Relaxed surfaces of HfZr2Rh3 (P-3m1)

Miller indices refer to the conventional cell with roughly a = 4.6 Å, c = 5.7 Å. A slab's termination, or an adsorbate's site, needn't be the most stable one. Unless it was free, the lattice is the bulk crystal's, which may come from another functional.

A (10-12) slab (5 Hf, 15 Rh and 10 Zr atoms), relaxed in r2SCAN with the first 6 atoms held:
30
Lattice="4.6245 0 0 0 9.817 0 0 0 24.3591" pbc="T T F"
Rh 0 1.616 12.131
Hf 2.312 0.014 12.18
Zr 2.312 3.286 12.179
Rh 0 4.922 12.18
Zr 2.312 6.559 12.18
Rh 0 8.229 12.228
Zr 2.312 3.282 7.491
Zr 2.312 9.814 7.486
Hf 2.312 6.546 7.566
Rh 0 1.642 7.788
Rh 0 4.934 7.786
Rh 0 8.155 7.788
Rh 2.312 1.656 9.844
Rh 2.312 4.866 9.796
Rh 2.312 8.213 9.837
Zr 0 0.007 9.853
Hf 0 3.275 9.852
Zr 0 6.542 9.874
Zr 0 0.02 14.506
Rh 2.312 1.632 14.522
Zr 0 3.303 14.486
Hf 0 6.569 14.507
Rh 2.312 8.189 14.515
Rh 2.312 4.978 14.563
Rh 0 1.689 16.571
Rh 0 4.911 16.573
Rh 0 8.203 16.571
Hf 2.312 3.299 16.793
Zr 2.312 0.031 16.874
Zr 2.312 6.562 16.868

A (11-20) slab (5 Hf, 15 Rh and 10 Zr atoms), relaxed in r2SCAN with the first 6 atoms held:
30
Lattice="5.6759 0 0 0 8.0099 0 0 0 24.249" pbc="T T F"
Hf 0 0 12.125
Rh 2.838 0 12.125
Rh 0.887 2.67 12.125
Zr 3.785 2.67 12.125
Zr 1.891 5.34 12.125
Rh 4.789 5.34 12.125
Zr 3.801 2.671 7.444
Zr 1.875 5.338 7.444
Hf 0 0 7.515
Rh 2.838 0 7.748
Rh 0.94 2.652 7.734
Rh 4.735 5.357 7.734
Rh 2.838 4.005 9.748
Zr 1.896 1.345 9.814
Rh 4.757 1.33 9.789
Hf 0 4.005 9.801
Rh 0.919 6.68 9.789
Zr 3.78 6.665 9.814
Zr 1.896 1.345 14.435
Hf 0 4.005 14.448
Zr 3.78 6.665 14.435
Rh 4.757 1.33 14.46
Rh 2.838 4.005 14.501
Rh 0.919 6.68 14.46
Rh 2.838 0 16.501
Rh 0.94 2.652 16.515
Rh 4.735 5.357 16.515
Hf 0 0 16.734
Zr 3.801 2.671 16.805
Zr 1.875 5.338 16.805

A (10-10) slab (4 Hf, 12 Rh and 8 Zr atoms), relaxed in r2SCAN with the first 8 atoms held:
24
Lattice="4.6245 0 0 0 5.6759 0 0 0 29.6848" pbc="T T F"
Hf 0 0 12.84
Rh 0 2.838 12.84
Zr 2.312 1.891 14.175
Rh 2.312 4.789 14.175
Rh 0 0.887 15.51
Zr 0 3.785 15.51
Hf 2.312 0 16.845
Rh 2.312 2.838 16.845
Zr 0 3.679 7.573
Rh 0 0.845 7.773
Hf 2.312 0.029 8.709
Rh 2.312 2.97 8.901
Zr 0 1.784 10.151
Rh 0 4.582 10.158
Rh 2.312 0.788 11.405
Zr 2.312 3.735 11.5
Zr 0 1.941 18.185
Rh 0 4.888 18.28
Rh 2.312 1.094 19.527
Zr 2.312 3.892 19.534
Rh 0 2.706 20.784
Hf 0 5.647 20.976
Rh 2.312 4.831 21.911
Zr 2.312 1.997 22.112

A (10-13) slab (12 Hf, 36 Rh and 24 Zr atoms), relaxed in r2SCAN with the first 26 atoms held:
72
Lattice="9.249 0 0 2.3123 13.288 0 0 0 25.2641" pbc="T T F"
Zr 4.625 5.646 10.921
Zr 9.249 5.646 10.921
Rh 2.312 7.258 11.207
Rh 6.937 7.258 11.207
Zr 4.625 8.869 11.493
Zr 9.249 8.869 11.493
Rh 2.312 10.505 11.831
Rh 6.937 10.505 11.831
Hf 4.625 12.091 12.062
Hf 9.249 12.091 12.062
Rh 4.625 0.389 12.294
Rh 9.249 0.389 12.294
Zr 2.312 2.025 12.632
Zr 6.937 2.025 12.632
Rh 4.625 3.637 12.918
Rh 9.249 3.637 12.918
Zr 2.312 5.248 13.204
Zr 6.937 5.248 13.204
Rh 4.625 6.884 13.542
Rh 9.249 6.884 13.542
Hf 2.312 8.47 13.773
Hf 6.937 8.47 13.773
Rh 4.625 10.056 14.005
Rh 9.249 10.056 14.005
Zr 2.312 11.692 14.343
Zr 6.937 11.692 14.343
Zr 4.627 12.941 7.73
Rh 4.404 1.308 8.085
Rh 9.471 1.305 8.086
Zr 6.935 2.742 8.064
Zr 2.313 2.938 8.051
Rh 9.187 4.448 8.596
Rh 4.679 4.457 8.595
Hf 6.94 6.019 8.632
Hf 2.309 6.084 8.626
Zr 2.333 9.269 9.145
Zr 6.918 9.252 9.138
Rh 4.625 7.625 9.156
Rh 9.253 7.607 9.161
Rh 4.629 10.952 9.621
Rh 9.241 10.747 9.746
Zr 7.126 12.49 9.669
Zr 11.371 12.492 9.671
Rh 2.312 0.648 10.156
Rh 6.935 1.042 10.189
Hf 4.576 2.431 10.359
Hf 9.296 2.429 10.36
Rh 2.312 4.125 10.546
Rh 6.934 4.05 10.602
Rh 2.315 0.007 14.663
Rh 9.249 13.086 14.736
Zr 4.71 1.633 14.898
Zr 9.164 1.634 14.899
Rh 2.314 3.08 15.085
Rh 6.939 3.548 15.146
Rh 2.317 6.535 15.536
Hf 9.395 4.848 15.579
Hf 4.481 4.852 15.578
Rh 6.933 6.439 15.673
Zr 4.636 8.065 16.122
Zr 9.236 8.051 16.113
Rh 2.309 9.703 16.083
Rh 6.933 9.683 16.089
Zr 9.252 11.246 16.725
Zr 4.621 11.314 16.697
Rh 2.384 12.915 16.682
Rh 6.869 12.906 16.684
Hf 6.935 1.125 17.145
Hf 2.316 1.294 17.118
Rh 4.802 2.726 17.167
Rh 9.07 2.727 17.169
Zr 6.934 4.398 17.555
